Relaxed structures from a DFT study of Mo(NMe2)4 adsorbed on TiN(111), with a full layer of NH in the places of the next N

They can include metastable forms and reference structures, such as a clean host or a free molecule. Learned potentials proposed many of the starting structures, and made any amorphous part.

A slab (C8H36MoN52O12Ti48), relaxed in r2SCAN+rVV10 with the first 48 atoms held:
157
Lattice="10.3475 0 0 -5.1737 8.9612 0 0 0 34" pbc="T T F"
O 1.725 0 5
O 6.898 0 5
O -0.862 1.494 5
O 4.311 1.494 5
O 1.725 2.987 5
O 6.898 2.987 5
O -0.862 4.481 5
O 4.311 4.481 5
O -3.449 5.974 5
O 1.725 5.974 5
O -0.862 7.468 5
O 4.311 7.468 5
Ti 3.449 0 5.95
Ti 8.623 0 5.95
Ti 0.862 1.494 5.95
Ti 6.036 1.494 5.95
Ti -1.725 2.987 5.95
Ti 3.449 2.987 5.95
Ti 0.862 4.481 5.95
Ti 6.036 4.481 5.95
Ti -1.725 5.974 5.95
Ti 3.449 5.974 5.95
Ti -4.311 7.468 5.95
Ti 0.862 7.468 5.95
N 0 0 7.17
N 5.174 0 7.17
N 2.587 1.494 7.17
N 7.761 1.494 7.17
N 0 2.987 7.17
N 5.174 2.987 7.17
N -2.587 4.481 7.17
N 2.587 4.481 7.17
N 0 5.974 7.17
N 5.174 5.974 7.17
N -2.587 7.468 7.17
N 2.587 7.468 7.17
Ti 1.725 0 8.389
Ti 6.898 0 8.389
Ti -0.862 1.494 8.389
Ti 4.311 1.494 8.389
Ti 1.725 2.987 8.389
Ti 6.898 2.987 8.389
Ti -0.862 4.481 8.389
Ti 4.311 4.481 8.389
Ti -3.449 5.974 8.389
Ti 1.725 5.974 8.389
Ti -0.862 7.468 8.389
Ti 4.311 7.468 8.389
N 3.449 -0.001 9.612
N 8.623 0 9.61
N 0.863 1.493 9.61
N 6.036 1.493 9.611
N -1.725 2.987 9.61
N 3.45 2.987 9.611
N 0.863 4.481 9.609
N 6.036 4.481 9.611
N -1.725 5.975 9.611
N 3.45 5.975 9.61
N -4.311 7.468 9.611
N 0.862 7.468 9.611
Ti 0 0.001 10.836
Ti 5.172 0 10.84
Ti 2.588 1.494 10.836
Ti 7.761 1.495 10.834
Ti 0.001 2.989 10.829
Ti 5.176 2.988 10.835
Ti 2.586 4.481 10.831
Ti 7.76 4.479 10.834
Ti 0 5.975 10.835
Ti 5.173 5.974 10.836
Ti -2.585 7.469 10.841
Ti 2.589 7.469 10.836
N -0.863 1.494 12.048
N 1.725 2.989 12.046
N -0.862 4.48 12.048
N 4.313 4.481 12.05
N 1.725 5.974 12.049
N 1.727 0 12.054
N 6.899 0 12.052
N 4.31 1.491 12.054
N 6.899 2.987 12.052
N -3.449 5.972 12.052
N -0.864 7.469 12.059
N 4.311 7.468 12.053
Ti 3.447 0.004 13.309
Ti 8.621 0.001 13.287
Ti 0.864 1.497 13.274
Ti 6.041 1.498 13.283
Ti -1.717 2.988 13.278
Ti 3.457 2.993 13.275
Ti 0.868 4.479 13.277
Ti 6.046 4.485 13.29
Ti -1.721 5.98 13.286
Ti 3.449 5.977 13.283
Ti -4.316 7.474 13.284
Ti 0.859 7.47 13.285
N 0 0.004 14.353
N 5.176 0.002 14.363
N 2.586 1.502 14.354
N 7.763 1.494 14.358
N 0.003 2.987 14.355
N 5.176 2.988 14.352
N -2.58 4.482 14.354
N 2.589 4.48 14.356
N 0.004 5.969 14.352
N 5.175 5.973 14.354
N -2.592 7.465 14.36
N 2.585 7.468 14.354
H 0.004 0.047 15.366
H 5.189 0.005 15.377
H 7.758 1.489 15.373
H 2.554 1.572 15.365
H -0.001 2.976 15.37
H 5.164 2.962 15.366
H -2.526 4.452 15.366
H 2.583 4.469 15.371
H 0.03 5.91 15.364
H 5.141 5.938 15.367
H -2.698 7.381 15.367
H 2.556 7.463 15.367
H 2.773 0.094 16.703
H -1.038 7.042 16.714
H 6.423 4.795 16.841
H 4.852 7.491 16.827
H 3.327 6.699 17.276
H 5.194 3.644 17.407
H 6.914 3.216 17.484
H 3.517 8.45 17.491
C 6.201 4.047 17.606
C 4.045 7.486 17.564
C -1.377 6.83 17.738
C -2.701 8.831 17.736
H 1.472 0.278 17.898
H -1.4 5.746 17.874
N -2.702 7.392 17.961
H 3.176 0.391 18.405
H -0.627 7.253 18.425
N 6.288 4.638 18.929
N 4.579 7.274 18.897
Mo 6.363 6.562 19.168
H 2.78 6.44 19.663
H 4.857 3.319 19.784
C 3.521 7.221 19.892
H 2.98 8.177 19.939
H 6.546 2.83 19.986
C 5.875 3.7 19.959
H 5.901 4.181 20.938
H 3.942 7.019 20.878
N -3.415 6.959 20.975
H -2.138 5.303 21.116
H -4.461 8.772 21.09
C -3.706 8.215 21.647
C -2.374 6.216 21.666
H -2.811 8.846 21.747
H -1.451 6.804 21.774
H -2.699 5.933 22.677
H -4.091 8.037 22.661

A slab (C8H36MoN52O12Ti48), relaxed in r2SCAN+rVV10 with the first 48 atoms held:
157
Lattice="10.3475 0 0 -5.1737 8.9612 0 0 0 34" pbc="T T F"
O 1.725 0 5
O 6.898 0 5
O -0.862 1.494 5
O 4.311 1.494 5
O 1.725 2.987 5
O 6.898 2.987 5
O -0.862 4.481 5
O 4.311 4.481 5
O -3.449 5.974 5
O 1.725 5.974 5
O -0.862 7.468 5
O 4.311 7.468 5
Ti 3.449 0 5.95
Ti 8.623 0 5.95
Ti 0.862 1.494 5.95
Ti 6.036 1.494 5.95
Ti -1.725 2.987 5.95
Ti 3.449 2.987 5.95
Ti 0.862 4.481 5.95
Ti 6.036 4.481 5.95
Ti -1.725 5.974 5.95
Ti 3.449 5.974 5.95
Ti -4.311 7.468 5.95
Ti 0.862 7.468 5.95
N 0 0 7.17
N 5.174 0 7.17
N 2.587 1.494 7.17
N 7.761 1.494 7.17
N 0 2.987 7.17
N 5.174 2.987 7.17
N -2.587 4.481 7.17
N 2.587 4.481 7.17
N 0 5.974 7.17
N 5.174 5.974 7.17
N -2.587 7.468 7.17
N 2.587 7.468 7.17
Ti 1.725 0 8.389
Ti 6.898 0 8.389
Ti -0.862 1.494 8.389
Ti 4.311 1.494 8.389
Ti 1.725 2.987 8.389
Ti 6.898 2.987 8.389
Ti -0.862 4.481 8.389
Ti 4.311 4.481 8.389
Ti -3.449 5.974 8.389
Ti 1.725 5.974 8.389
Ti -0.862 7.468 8.389
Ti 4.311 7.468 8.389
N 3.449 0 9.611
N 8.623 0 9.611
N 0.862 1.494 9.611
N 6.036 1.494 9.61
N -1.724 2.988 9.611
N 3.448 2.987 9.611
N 0.862 4.481 9.612
N 6.035 4.481 9.611
N -1.724 5.974 9.61
N 3.448 5.974 9.611
N -4.312 7.468 9.61
N 0.862 7.468 9.611
Ti 0.002 0.001 10.834
Ti 5.175 0.002 10.834
Ti 2.587 1.494 10.835
Ti 7.76 1.495 10.835
Ti 0 2.986 10.838
Ti 5.173 2.987 10.833
Ti -2.586 4.481 10.835
Ti 2.588 4.481 10.838
Ti 0 5.976 10.837
Ti 5.174 5.976 10.834
Ti -2.588 7.468 10.833
Ti 2.586 7.468 10.835
N 6.898 2.986 12.05
N -3.45 5.976 12.049
N 1.723 0 12.051
N 6.897 0.001 12.051
N -0.862 1.495 12.052
N 4.312 1.494 12.051
N 1.725 2.986 12.054
N -0.864 4.481 12.053
N 4.309 4.481 12.052
N 1.725 5.975 12.053
N -0.862 7.467 12.05
N 4.312 7.467 12.05
Ti 8.627 0.009 13.276
Ti 0.866 1.497 13.288
Ti 6.038 1.497 13.287
Ti -1.723 2.993 13.29
Ti 3.45 2.988 13.288
Ti 0.863 4.487 13.286
Ti 6.03 4.484 13.274
Ti -1.725 5.976 13.285
Ti 3.449 5.98 13.289
Ti -4.31 7.47 13.286
Ti 0.866 7.472 13.287
Ti -1.72 8.959 13.274
N 7.755 4.481 14.345
N 2.589 7.473 14.349
N 0 0 14.358
N 5.173 0 14.358
N 2.588 1.491 14.353
N 7.761 1.495 14.358
N 0 2.99 14.357
N 5.173 2.988 14.358
N 2.586 4.482 14.356
N -0.002 5.976 14.357
N 5.173 5.975 14.358
N -2.586 7.467 14.357
H 2.619 1.412 15.363
H 7.763 1.483 15.373
H 0.023 2.99 15.37
H 5.186 2.984 15.373
H 2.57 4.455 15.37
H 7.693 4.473 15.355
H -0.026 5.986 15.371
H 5.166 5.957 15.373
H -2.591 7.463 15.372
H 2.606 7.501 15.361
H 5.151 8.933 15.372
H -0.012 8.956 15.373
H 0.996 1.598 16.717
H 3.168 2.885 16.738
H -1.015 4.256 16.863
H 1.837 5.89 16.867
H -2.101 5.596 17.282
H 1.175 7.49 17.258
H 7.732 3.92 17.551
C -1.749 4.6 17.596
C 1.872 6.705 17.595
H 2.885 7.137 17.569
C 0.887 1.874 17.775
C 2.962 3.093 17.798
H -0.182 1.937 17.997
N 1.529 3.151 18.05
H 3.426 4.05 18.047
H 1.32 1.058 18.374
H 3.453 2.304 18.388
N -1.169 4.617 18.926
N 1.552 6.216 18.923
Mo 0.742 4.48 19.228
H 0.824 8.088 19.617
H -2.45 6.151 19.65
C -2.104 5.139 19.909
C 1.534 7.295 19.896
H 7.352 4.499 19.979
H 2.526 7.763 19.98
H -1.633 5.175 20.893
H 1.254 6.912 20.879
N 1.053 3.931 21.06
H -0.678 2.753 21.174
H 2.913 4.884 21.215
C 0.238 2.938 21.74
C 2.305 4.162 21.761
H 0.769 1.983 21.863
H 2.887 3.236 21.881
H -0.045 3.283 22.744
H 2.121 4.562 22.769

A slab (C8H36MoN52O12Ti48), relaxed in r2SCAN+rVV10 with the first 48 atoms held:
157
Lattice="10.3475 0 0 -5.1737 8.9612 0 0 0 34" pbc="T T F"
O 1.725 0 5
O 6.898 0 5
O -0.862 1.494 5
O 4.311 1.494 5
O 1.725 2.987 5
O 6.898 2.987 5
O -0.862 4.481 5
O 4.311 4.481 5
O -3.449 5.974 5
O 1.725 5.974 5
O -0.862 7.468 5
O 4.311 7.468 5
Ti 3.449 0 5.95
Ti 8.623 0 5.95
Ti 0.862 1.494 5.95
Ti 6.036 1.494 5.95
Ti -1.725 2.987 5.95
Ti 3.449 2.987 5.95
Ti 0.862 4.481 5.95
Ti 6.036 4.481 5.95
Ti -1.725 5.974 5.95
Ti 3.449 5.974 5.95
Ti -4.311 7.468 5.95
Ti 0.862 7.468 5.95
N 0 0 7.17
N 5.174 0 7.17
N 2.587 1.494 7.17
N 7.761 1.494 7.17
N 0 2.987 7.17
N 5.174 2.987 7.17
N -2.587 4.481 7.17
N 2.587 4.481 7.17
N 0 5.974 7.17
N 5.174 5.974 7.17
N -2.587 7.468 7.17
N 2.587 7.468 7.17
Ti 1.725 0 8.389
Ti 6.898 0 8.389
Ti -0.862 1.494 8.389
Ti 4.311 1.494 8.389
Ti 1.725 2.987 8.389
Ti 6.898 2.987 8.389
Ti -0.862 4.481 8.389
Ti 4.311 4.481 8.389
Ti -3.449 5.974 8.389
Ti 1.725 5.974 8.389
Ti -0.862 7.468 8.389
Ti 4.311 7.468 8.389
N 3.449 0.001 9.609
N 8.623 0 9.611
N 0.862 1.494 9.611
N 6.036 1.495 9.61
N -1.725 2.987 9.611
N 3.449 2.989 9.611
N 0.863 4.48 9.612
N 6.036 4.481 9.612
N -1.724 5.974 9.609
N 3.449 5.974 9.612
N -4.312 7.468 9.61
N 0.863 7.468 9.61
Ti 5.175 0.002 10.831
Ti 10.343 0.001 10.834
Ti 2.587 1.498 10.834
Ti 7.759 1.493 10.835
Ti 0.002 2.986 10.838
Ti 5.174 2.988 10.837
Ti -2.586 4.485 10.836
Ti 2.588 4.481 10.839
Ti 0 5.976 10.833
Ti 5.175 5.977 10.837
Ti -2.587 7.463 10.829
Ti 2.586 7.468 10.836
N 1.721 0.001 12.04
N 4.313 1.499 12.05
N 6.896 2.988 12.049
N 1.725 5.974 12.05
N -0.862 7.465 12.046
N 6.9 0.002 12.053
N -0.861 1.491 12.053
N 1.727 2.986 12.059
N -0.863 4.486 12.05
N 4.309 4.477 12.056
N -3.448 5.975 12.055
N 4.31 7.47 12.053
Ti 3.458 0.004 13.251
Ti 8.632 0.006 13.297
Ti 0.864 1.498 13.295
Ti 6.037 1.495 13.286
Ti -1.726 2.991 13.268
Ti 3.443 2.982 13.311
Ti 0.862 4.487 13.282
Ti 6.035 4.485 13.285
Ti -1.725 5.982 13.301
Ti 3.451 5.98 13.28
Ti -4.305 7.472 13.28
Ti 0.865 7.474 13.276
N -0.008 2.993 14.345
N -2.584 7.483 14.347
N -0.002 8.96 14.35
N 0.009 0.001 14.367
N 2.588 1.481 14.35
N 7.759 1.5 14.357
N 5.176 2.987 14.364
N 2.585 4.487 14.362
N 7.761 4.477 14.353
N 0.002 5.978 14.361
N 5.174 5.977 14.352
N 2.587 7.467 14.356
H 2.55 1.242 15.34
H 7.742 1.534 15.37
H -0.04 3.004 15.357
H 5.186 2.992 15.379
H 7.764 4.421 15.365
H 2.589 4.511 15.377
H 0.026 5.976 15.375
H 5.147 5.992 15.365
H 2.526 7.445 15.368
H -2.58 7.609 15.354
H -5.125 8.878 15.38
H -0.041 8.948 15.364
H 1.905 2.735 16.6
H -3.419 6.168 16.672
H 3.155 8.936 16.768
H -1.672 6.053 16.918
H 3.607 6.377 16.875
H 4.094 1.711 17.047
H 0.451 1.904 17.132
C 1.49 2.113 17.405
C -2.648 5.987 17.422
N 2.229 0.87 17.533
H -2.755 4.957 17.796
C 4.134 6.572 17.822
C 3.597 8.906 17.774
H 4.17 0.186 17.945
C 3.624 1.128 17.853
H 4.94 5.844 17.916
N 4.666 7.924 17.85
H 9.147 0.95 17.991
H 1.5 2.715 18.332
N -2.756 6.944 18.509
H 2.794 8.689 18.495
H 3.414 6.402 18.637
Mo -3.951 8.444 18.566
H 3.754 1.696 18.791
H -0.713 6.772 19.034
C -1.708 6.715 19.498
H -1.797 5.715 19.946
H 0.447 1.708 20.267
H -1.764 7.46 20.291
N -4.214 8.646 20.488
C 0.456 0.93 21.037
H 6.384 6.634 21.034
H 9.783 0.824 21.435
C -4.282 7.579 21.473
H 1.091 1.292 21.858
H 5.043 7.452 21.857
H -3.637 7.793 22.339

A slab (C8H36MoN52O12Ti48), relaxed in rev-vdW-DF2 with the first 48 atoms held:
157
Lattice="10.362 0 0 -5.181 8.9737 0 0 0 34.0476" pbc="T T F"
O 1.727 0 5.007
O 6.908 0 5.007
O -0.863 1.496 5.007
O 4.317 1.496 5.007
O 1.727 2.991 5.007
O 6.908 2.991 5.007
O -0.863 4.487 5.007
O 4.317 4.487 5.007
O -3.454 5.982 5.007
O 1.727 5.982 5.007
O -0.863 7.479 5.007
O 4.317 7.479 5.007
Ti 3.454 0 5.958
Ti 8.635 0 5.958
Ti 0.863 1.496 5.958
Ti 6.045 1.496 5.958
Ti -1.727 2.991 5.958
Ti 3.454 2.991 5.958
Ti 0.863 4.487 5.958
Ti 6.045 4.487 5.958
Ti -1.727 5.982 5.958
Ti 3.454 5.982 5.958
Ti -4.317 7.479 5.958
Ti 0.863 7.479 5.958
N 0 0 7.18
N 5.181 0 7.18
N 2.591 1.496 7.18
N 7.772 1.496 7.18
N 0 2.991 7.18
N 5.181 2.991 7.18
N -2.591 4.487 7.18
N 2.591 4.487 7.18
N 0 5.982 7.18
N 5.181 5.982 7.18
N -2.591 7.479 7.18
N 2.591 7.479 7.18
Ti 1.727 0 8.401
Ti 6.908 0 8.401
Ti -0.863 1.496 8.401
Ti 4.317 1.496 8.401
Ti 1.727 2.991 8.401
Ti 6.908 2.991 8.401
Ti -0.863 4.487 8.401
Ti 4.317 4.487 8.401
Ti -3.454 5.982 8.401
Ti 1.727 5.982 8.401
Ti -0.863 7.479 8.401
Ti 4.317 7.479 8.401
N 3.454 0.001 9.623
N 8.635 0.001 9.624
N 0.863 1.496 9.624
N 6.045 1.496 9.624
N -1.727 2.992 9.625
N 3.454 2.992 9.624
N 0.863 4.487 9.624
N 6.045 4.487 9.625
N -1.727 5.983 9.624
N 3.454 5.983 9.623
N -4.317 7.478 9.623
N 0.864 7.479 9.624
Ti 2.592 1.496 10.85
Ti 2.592 4.489 10.85
Ti -2.591 7.479 10.85
Ti 2.59 7.48 10.85
Ti 0 0.003 10.85
Ti 5.181 0.002 10.851
Ti 7.773 1.496 10.854
Ti 0.001 2.993 10.853
Ti 5.18 2.993 10.853
Ti -2.589 4.489 10.854
Ti 0 5.982 10.851
Ti 5.181 5.984 10.851
N 1.728 0.001 12.065
N 6.909 0.001 12.068
N -0.864 1.496 12.07
N 4.317 1.496 12.068
N 1.728 2.992 12.066
N 6.908 2.992 12.07
N -0.863 4.488 12.07
N 4.317 4.487 12.069
N -3.453 5.982 12.068
N 1.728 5.983 12.066
N -0.864 7.478 12.066
N 4.317 7.48 12.066
Ti 3.454 0.004 13.296
Ti 8.638 0.001 13.305
Ti 0.864 1.495 13.296
Ti 6.045 1.498 13.303
Ti -1.723 2.994 13.304
Ti 3.451 2.994 13.301
Ti 0.864 4.493 13.296
Ti 6.044 4.49 13.303
Ti -1.724 5.987 13.305
Ti 3.454 5.984 13.297
Ti -4.313 7.479 13.291
Ti 0.868 7.483 13.292
N 2.589 1.496 14.385
N 7.771 1.497 14.384
N 0.003 2.992 14.379
N 5.181 2.991 14.385
N 2.589 4.488 14.385
N 7.77 4.487 14.383
N 0.001 5.986 14.384
N 5.18 5.986 14.375
N -2.59 7.48 14.384
N 2.591 7.478 14.385
N -5.18 8.972 14.384
N -0.001 8.972 14.373
H 2.579 1.483 15.409
H 7.766 1.502 15.407
H 0.063 2.983 15.399
H 5.156 2.981 15.408
H 2.579 4.486 15.409
H 7.761 4.47 15.406
H 0.015 5.998 15.408
H 5.159 6.02 15.395
H -2.599 7.476 15.409
H 2.583 7.466 15.409
H -0.026 8.923 15.393
H 5.196 8.944 15.407
H -0.932 1.71 16.845
H -0.963 4.252 16.834
H 6.199 1.31 16.99
H 6.147 4.583 16.987
H 4.481 1.017 17.392
H 4.414 4.793 17.38
C 5.527 0.835 17.719
C 5.448 5.022 17.714
H 5.567 6.126 17.679
H 0.517 8.712 17.679
C 9.181 1.776 17.922
C -1.218 4.192 17.911
H 8.612 0.874 18.194
N 8.393 2.974 18.204
H -1.817 5.079 18.166
H -0.224 1.77 18.484
H -0.266 4.237 18.479
N 5.778 1.351 19.059
N 5.717 4.514 19.053
Mo 6.835 2.954 19.372
H 3.79 0.986 19.748
H 3.714 4.792 19.739
C 4.845 0.792 20.03
C 4.759 5.031 20.023
H 4.832 6.135 20.097
H -0.215 8.667 20.104
H 5.024 1.225 21.024
H 4.955 4.607 21.018
N 7.449 2.973 21.218
H -2.816 5.076 21.338
H 7.622 0.877 21.363
C 7.914 1.78 21.917
C 7.87 4.191 21.903
H 9.016 1.775 22.04
H -1.391 4.238 22.025
H 7.472 1.72 22.931
H 7.426 4.247 22.916

A slab (C8H36MoN52O12Ti48), relaxed in vdW-DF2 with the first 48 atoms held:
157
Lattice="10.6041 0 0 -5.3021 9.1834 0 0 0 34.8432" pbc="T T F"
O 1.768 0 5.124
O 7.069 0 5.124
O -0.883 1.531 5.124
O 4.418 1.531 5.124
O 1.768 3.061 5.124
O 7.069 3.061 5.124
O -0.883 4.592 5.124
O 4.418 4.592 5.124
O -3.535 6.122 5.124
O 1.768 6.122 5.124
O -0.883 7.653 5.124
O 4.418 7.653 5.124
Ti 3.534 0 6.098
Ti 8.837 0 6.098
Ti 0.883 1.531 6.098
Ti 6.186 1.531 6.098
Ti -1.768 3.061 6.098
Ti 3.534 3.061 6.098
Ti 0.883 4.592 6.098
Ti 6.186 4.592 6.098
Ti -1.768 6.122 6.098
Ti 3.534 6.122 6.098
Ti -4.418 7.653 6.098
Ti 0.883 7.653 6.098
N 0 0 7.348
N 5.302 0 7.348
N 2.651 1.531 7.348
N 7.953 1.531 7.348
N 0 3.061 7.348
N 5.302 3.061 7.348
N -2.651 4.592 7.348
N 2.651 4.592 7.348
N 0 6.122 7.348
N 5.302 6.122 7.348
N -2.651 7.653 7.348
N 2.651 7.653 7.348
Ti 1.768 0 8.597
Ti 7.069 0 8.597
Ti -0.883 1.531 8.597
Ti 4.418 1.531 8.597
Ti 1.768 3.061 8.597
Ti 7.069 3.061 8.597
Ti -0.883 4.592 8.597
Ti 4.418 4.592 8.597
Ti -3.535 6.122 8.597
Ti 1.768 6.122 8.597
Ti -0.883 7.653 8.597
Ti 4.418 7.653 8.597
N 3.535 0.001 9.847
N 8.837 0.001 9.847
N 0.884 1.531 9.847
N 6.186 1.532 9.848
N -1.767 3.062 9.848
N 3.535 3.062 9.848
N 0.884 4.592 9.847
N 6.186 4.592 9.848
N -1.767 6.123 9.848
N 3.535 6.123 9.847
N -4.418 7.653 9.847
N 0.884 7.654 9.847
Ti 0 0.003 11.102
Ti 5.302 0.002 11.103
Ti 2.653 1.532 11.102
Ti 7.954 1.531 11.106
Ti 0.001 3.063 11.104
Ti 5.302 3.063 11.105
Ti -2.65 4.595 11.106
Ti 2.653 4.594 11.102
Ti 0 6.122 11.103
Ti 5.302 6.124 11.102
Ti -2.651 7.654 11.102
Ti 2.651 7.655 11.102
N 1.768 0.001 12.345
N 7.07 0.001 12.347
N -0.883 1.531 12.348
N 4.418 1.531 12.347
N 1.769 3.062 12.345
N 7.069 3.062 12.348
N -0.883 4.593 12.348
N 4.418 4.592 12.347
N -3.534 6.123 12.347
N 1.768 6.123 12.344
N -0.885 7.652 12.345
N 4.417 7.655 12.344
Ti 3.535 0.005 13.612
Ti 8.84 0.002 13.62
Ti 0.884 1.531 13.612
Ti 6.186 1.535 13.618
Ti -1.764 3.065 13.617
Ti 3.533 3.065 13.617
Ti 0.884 4.598 13.612
Ti 6.186 4.596 13.617
Ti -1.764 6.127 13.621
Ti 3.535 6.124 13.611
Ti -4.414 7.655 13.607
Ti 0.888 7.658 13.607
N 0.001 -0.001 14.697
N 2.65 1.531 14.698
N 7.953 1.532 14.697
N 0.003 3.062 14.691
N 5.302 3.063 14.698
N -2.652 4.592 14.696
N 2.65 4.593 14.698
N 0.001 6.125 14.697
N 5.301 6.126 14.686
N -2.651 7.654 14.697
N 2.652 7.653 14.697
N -0.001 9.181 14.688
H 2.644 1.522 15.718
H 7.952 1.536 15.715
H 0.041 3.058 15.709
H 5.288 3.061 15.717
H 2.644 4.593 15.718
H 7.95 4.576 15.715
H 0.011 6.135 15.717
H 5.283 6.157 15.702
H 2.645 7.644 15.717
H -2.658 7.655 15.718
H -0.018 9.144 15.704
H -5.292 9.165 15.717
H -0.924 4.37 17.248
H -0.937 1.811 17.261
H 6.364 1.416 17.371
H 6.348 4.785 17.366
H 4.638 1.21 17.735
H 4.627 5.001 17.751
H 5.777 6.324 18.042
C 5.659 0.981 18.081
C 5.654 5.23 18.081
H 0.477 9.07 18.056
C 9.412 1.879 18.328
C -1.189 4.321 18.313
H 8.831 0.993 18.594
N 8.627 3.103 18.604
H -1.772 5.212 18.558
H -0.25 1.863 18.897
H -0.252 4.348 18.891
N 5.911 1.503 19.438
N 5.922 4.722 19.44
Mo 7.026 3.109 19.776
H 3.893 1.215 20.101
H 3.917 5.036 20.132
C 4.924 0.974 20.401
C 4.955 5.272 20.412
H 5.04 6.367 20.464
H -0.303 9.063 20.47
H 5.104 1.393 21.392
H 5.147 4.865 21.405
N 7.633 3.108 21.664
H 7.745 1.001 21.83
H -2.809 5.214 21.81
C 8.07 1.888 22.374
C 8.098 4.324 22.363
H 9.164 1.85 22.483
H -1.412 4.337 22.475
H 7.637 1.852 23.384
H 7.663 4.381 23.371
